Relaxed structures: P3121 GeO2(10-11) on R-3m KBiS2(11-20)

3 cells of GeO2(10-11) on 2 of KBiS2(11-20), with [11-2-3] along [1-10-1]; the film is strained by +3.9% and −3.7% in the plane and −0.2% along its normal. The learned potential PET-MAD placed the film on the substrate, for up to three pairs of terminations. DFT then relaxed up to 6 Å on each side of the interface, with the rest of the substrate held and the rest of the film rigid, and the same atoms of each slab alone.

The interface (18 Bi, 54 Ge, 18 K, 108 O and 36 S atoms), relaxed in r2SCAN+rVV10:
234
Lattice="2.3717 7.3547 0 -11.8584 7.3547 0 0 0 51.2" pbc="T T F"
K -11.853 7.352 6.555
K -4.738 7.352 6.555
S -7.149 5.235 6.849
S -0.034 5.235 6.849
S -9.457 9.485 6.851
S -2.342 9.485 6.851
Bi -2.378 3.676 7.028
Bi -7.121 11.031 7.028
Bi -5.935 3.682 8.599
Bi 1.18 3.682 8.599
S -1.221 2.101 8.72
S -3.524 5.255 8.722
S -5.965 9.456 8.72
S -8.268 12.61 8.722
K -8.302 7.356 8.838
K -1.187 7.356 8.838
K -11.855 7.354 10.844
K -4.74 7.354 10.844
Bi -2.373 3.677 11.036
S -7.145 5.259 10.986
S -0.03 5.259 10.986
S -9.456 9.453 10.986
S -2.341 9.453 10.986
Bi -7.117 11.032 11.036
S -1.186 2.103 12.953
Bi -5.929 3.677 12.953
Bi 1.186 3.677 12.953
S -3.558 5.252 12.953
K -8.301 7.355 12.953
K -1.186 7.355 12.953
S -5.929 9.457 12.953
S -8.301 12.607 12.953
K 0 0 15.007
Bi -2.372 3.677 15.007
S -7.115 5.252 15.007
S 0 5.252 15.007
K -4.743 7.355 15.007
S -9.487 9.457 15.007
S -2.372 9.457 15.007
Bi -7.115 11.032 15.007
S -1.186 2.103 17.061
Bi -5.929 3.677 17.061
Bi 1.186 3.677 17.061
S -3.558 5.252 17.061
K -8.301 7.355 17.061
K -1.186 7.355 17.061
S -5.929 9.457 17.061
S -8.301 12.607 17.061
S -7.211 5.3 19.009
K -4.738 7.33 19.027
Bi -2.377 3.721 19.145
S -2.336 9.45 19.103
S 0.081 5.224 19.22
K -11.838 7.354 19.208
Bi -7.015 11.058 19.166
S -9.517 9.444 19.332
S -3.598 5.287 20.995
S -5.852 9.338 21.012
Bi -3.469 10.897 21.076
Bi -10.499 11.056 21.181
S -1.249 2.145 21.282
S -8.246 12.598 21.301
K -8.127 7.168 21.418
K -1.056 7.15 21.453
S -2.449 9.392 22.858
Bi -2.656 3.442 23.114
K -4.609 7.404 23.311
S -9.13 9.434 23.409
Bi -6.694 10.846 23.415
K 0.045 0.18 23.583
S -0.065 4.982 23.619
S -6.596 5.115 23.622
O -2.388 1.828 24.501
O -5.656 9.438 24.744
O -10.004 9.598 24.844
Ge -5.583 4.803 25.565
O -3.812 5.091 25.624
O -3.584 7.892 25.735
Ge -0.41 4.822 25.76
O -8.234 7.787 25.86
Ge -7.553 11.9 25.864
O -0.777 0.503 25.976
Ge -1.867 1.873 26.133
Ge -4.584 9.307 26.099
O -1.367 6.216 26.267
O -8.272 13.48 26.31
Ge -9.115 9.208 26.371
O -3.431 10.615 26.352
O -1.043 3.372 26.518
O -5.987 6.229 26.523
O 1.112 4.982 26.609
Ge -3.07 6.439 26.558
O -5.954 12.229 26.616
Ge -7.686 6.476 26.874
Ge 1.988 6.452 26.908
O -8.181 10.572 26.912
O -0.638 8.965 27.438
O -5.484 8.966 27.565
O -10.234 8.833 27.658
O -3.285 6.655 28.294
O -7.865 7.02 28.516
O 1.73 6.98 28.535
Ge -2.89 1.913 29.16
O -5.833 5.139 29.193
O -1.09 5.12 29.159
O -8.117 12.537 29.208
Ge -9.987 9.275 29.348
Ge -5.237 9.28 29.261
O -3.597 3.466 29.591
Ge -2.133 6.45 29.613
O -1.253 2.205 29.722
O -3.568 9.571 29.68
O -10.723 10.82 29.687
O -5.927 10.823 29.706
Ge -6.742 6.522 29.755
O -8.324 9.588 29.765
Ge -9.056 13.881 29.816
O -1.168 7.871 29.989
Ge -5.24 3.771 30.095
Ge -0.534 3.765 30.099
Ge -7.587 11.137 30.103
O -5.731 7.883 30.199
O -10.473 7.902 30.322
O -7.777 6.044 31.073
O -3.034 6.044 31.073
O 1.71 6.044 31.073
O -5.406 4.252 31.778
O -0.663 4.252 31.778
O -7.778 11.607 31.778
O -3.446 2.446 32.57
O -10.561 9.8 32.57
O -5.818 9.8 32.57
Ge -7.636 6.554 32.742
Ge -2.892 6.554 32.742
Ge 1.851 6.554 32.742
O -8.365 8.124 33.011
O -3.622 8.124 33.011
O 1.121 8.124 33.011
Ge -4.392 3.815 33.125
Ge 0.351 3.815 33.125
Ge -6.764 11.17 33.125
O -10.736 6.862 33.234
O -5.993 6.862 33.234
O -1.25 6.862 33.234
Ge -10.006 8.432 33.507
Ge -5.263 8.432 33.507
Ge -0.519 8.432 33.507
O -8.198 5.191 33.683
O -3.455 5.191 33.683
O 1.288 5.191 33.683
O -5.405 3.373 34.473
O -0.662 3.373 34.473
O -7.777 10.728 34.473
O -10.149 8.936 35.178
O -5.406 8.936 35.178
O -0.663 8.936 35.178
O -8.189 7.13 35.97
O -3.446 7.13 35.97
O 1.297 7.13 35.97
Ge -5.264 3.882 36.142
Ge -0.521 3.882 36.142
Ge -7.636 11.237 36.142
O -5.994 5.453 36.411
O -1.25 5.453 36.411
O -8.365 12.808 36.411
Ge -9.135 8.499 36.525
Ge -4.392 8.499 36.525
Ge 0.351 8.499 36.525
O -3.621 4.191 36.634
O 1.122 4.191 36.634
O -5.993 11.545 36.634
Ge -7.634 5.761 36.907
Ge -2.891 5.761 36.907
Ge 1.852 5.761 36.907
O -1.083 2.519 37.083
O -8.198 9.874 37.083
O -3.455 9.874 37.083
O -10.149 8.057 37.873
O -5.405 8.057 37.873
O -0.662 8.057 37.873
O -7.778 6.265 38.578
O -3.034 6.265 38.578
O 1.709 6.265 38.578
O -5.818 4.458 39.37
O -1.074 4.458 39.37
O -8.189 11.813 39.37
Ge -10.035 8.618 39.508
Ge -5.292 8.618 39.508
Ge -0.548 8.618 39.508
O -3.708 2.786 39.713
O -10.823 10.141 39.713
O -6.079 10.141 39.713
Ge -6.845 5.735 39.933
Ge -2.102 5.735 39.933
Ge -9.216 13.09 39.933
O -1.302 1.524 40.071
O -8.417 8.879 40.071
O -3.674 8.879 40.071
Ge -0.551 3.103 40.374
Ge -7.666 10.458 40.374
Ge -2.923 10.458 40.374
O -10.633 7.217 40.565
O -5.89 7.217 40.565
O -1.147 7.217 40.565
O -7.952 5.23 41.144
O -3.209 5.23 41.144
O 1.534 5.23 41.144
O -5.538 3.65 41.985
O -0.795 3.65 41.985
O -7.91 11.004 41.985
Ge -10.326 7.572 42.528
Ge -5.583 7.572 42.528
Ge -0.839 7.572 42.528
O -10.717 9.222 42.464
O -5.974 9.222 42.464
O -1.231 9.222 42.464
O -8.658 7.27 42.789
O -3.915 7.27 42.789
O 0.829 7.27 42.789
Ge -7.933 5.661 42.863
Ge -3.189 5.661 42.863
Ge 1.554 5.661 42.863
O -6.316 6.199 43.274
O -1.573 6.199 43.274
O -8.688 13.553 43.274
Ge -4.711 2.971 43.451
Ge 0.032 2.971 43.451
Ge -7.083 10.326 43.451
O -3.689 4.382 43.865
O 1.055 4.382 43.865
O -6.06 11.736 43.865
O -0.856 2.227 44.621
O -7.971 9.582 44.621
O -3.228 9.582 44.621

The strained slab of P3121 GeO2(10-11) alone (54 Ge and 108 O atoms), relaxed in r2SCAN+rVV10:
162
Lattice="2.3717 7.3547 0 -11.8584 7.3547 0 0 0 33.6" pbc="T T F"
O -3.086 2.749 7.085
O -6.026 9.833 7.301
O -8.809 10.773 7.287
O -3.755 7.901 7.826
O 1.225 7.936 7.84
O -8.194 7.972 7.779
O -6.133 12.428 8.046
Ge -2.216 1.97 8.235
Ge -7.768 11.869 8.239
Ge -4.843 9.255 8.299
O -1.54 6.134 8.384
O -8.492 13.465 8.393
O -6.142 6.103 8.455
Ge -8.649 9.486 8.499
Ge -7.831 6.541 8.657
O 0.899 5.063 8.818
Ge -3.168 6.634 8.813
Ge 1.751 6.619 8.809
O -3.814 4.982 8.964
Ge -5.49 4.664 9.149
Ge -0.768 4.773 9.123
O -3.668 10.416 9.141
O -1.1 3.108 9.227
O -9.982 8.974 9.568
O -7.752 10.635 9.557
O -0.695 8.647 9.697
O -5.528 8.57 9.822
O -7.993 6.806 10.411
O -3.148 7.103 10.518
O 1.694 7.105 10.501
O -5.852 5.027 11.096
O -1.105 5.114 11.094
O -8.121 12.576 11.246
Ge -2.854 1.826 11.311
Ge -9.944 9.283 11.287
Ge -5.283 9.17 11.414
O -3.649 3.39 11.61
O 1.117 3.481 11.588
Ge -6.856 6.507 11.684
Ge -2.061 6.58 11.738
O -5.915 10.774 11.761
Ge -9.111 13.917 11.764
O -1.283 2.174 11.984
O -3.646 9.439 11.994
O -8.364 9.558 11.97
Ge -0.505 3.707 12.136
Ge -7.6 11.133 12.084
Ge -5.273 3.636 12.162
O -10.512 7.937 12.247
O -5.836 7.763 12.33
O -1.003 7.825 12.322
O -7.782 6.05 13.072
O -3.038 6.05 13.072
O 1.705 6.05 13.072
O -5.411 4.258 13.776
O -0.667 4.258 13.776
O -7.783 11.613 13.776
O -3.451 2.452 14.568
O -10.566 9.807 14.568
O -5.822 9.807 14.568
Ge -7.64 6.56 14.741
Ge -2.897 6.56 14.741
Ge 1.846 6.56 14.741
O -8.37 8.13 15.009
O -3.627 8.13 15.009
O 1.117 8.13 15.009
Ge -4.397 3.821 15.124
Ge 0.347 3.821 15.124
Ge -6.768 11.176 15.124
O -10.741 6.868 15.233
O -5.998 6.868 15.233
O -1.254 6.868 15.233
Ge -10.011 8.438 15.506
Ge -5.268 8.438 15.506
Ge -0.524 8.438 15.506
O -8.203 5.197 15.681
O -3.46 5.197 15.681
O 1.284 5.197 15.681
O -5.41 3.379 16.471
O -0.667 3.379 16.471
O -7.782 10.734 16.471
O -10.154 8.942 17.176
O -5.411 8.942 17.176
O -0.667 8.942 17.176
O -8.194 7.136 17.968
O -3.451 7.136 17.968
O 1.293 7.136 17.968
Ge -5.269 3.889 18.141
Ge -0.525 3.889 18.141
Ge -7.64 11.243 18.141
O -5.998 5.459 18.409
O -1.255 5.459 18.409
O -8.37 12.814 18.409
Ge -9.14 8.505 18.524
Ge -4.397 8.505 18.524
Ge 0.347 8.505 18.524
O -3.626 4.197 18.633
O 1.117 4.197 18.633
O -5.998 11.551 18.633
Ge -7.639 5.767 18.906
Ge -2.896 5.767 18.906
Ge 1.848 5.767 18.906
O -1.088 2.526 19.081
O -8.203 9.88 19.081
O -3.46 9.88 19.081
O -10.153 8.063 19.872
O -5.41 8.063 19.872
O -0.667 8.063 19.872
O -7.783 6.271 20.576
O -3.039 6.271 20.576
O 1.704 6.271 20.576
O -5.822 4.465 21.368
O -1.079 4.465 21.368
O -8.194 11.819 21.368
Ge -10.04 8.624 21.507
Ge -5.296 8.624 21.507
Ge -0.553 8.624 21.507
O -3.712 2.792 21.712
O -10.827 10.147 21.712
O -6.084 10.147 21.712
Ge -6.849 5.741 21.931
Ge -2.106 5.741 21.931
Ge -9.221 13.096 21.931
O -1.307 1.53 22.07
O -8.422 8.885 22.07
O -3.679 8.885 22.07
Ge -0.556 3.109 22.372
Ge -7.671 10.464 22.372
Ge -2.928 10.464 22.372
O -10.638 7.223 22.564
O -5.895 7.223 22.564
O -1.151 7.223 22.564
O -7.957 5.236 23.143
O -3.214 5.236 23.143
O 1.53 5.236 23.143
O -5.543 3.656 23.984
O -0.8 3.656 23.984
O -7.915 11.01 23.984
Ge -10.331 7.578 24.526
Ge -5.587 7.578 24.526
Ge -0.844 7.578 24.526
O -10.722 9.228 24.463
O -5.979 9.228 24.463
O -1.235 9.228 24.463
O -8.663 7.276 24.788
O -3.919 7.276 24.788
O 0.824 7.276 24.788
Ge -7.938 5.667 24.861
Ge -3.194 5.667 24.861
Ge 1.549 5.667 24.861
O -6.321 6.205 25.273
O -1.577 6.205 25.273
O -8.692 13.559 25.273
Ge -4.716 2.978 25.45
Ge 0.027 2.978 25.45
Ge -7.088 10.332 25.45
O -3.693 4.388 25.864
O 1.05 4.388 25.864
O -6.065 11.743 25.864
O -0.861 2.233 26.62
O -7.976 9.588 26.62
O -3.233 9.588 26.62
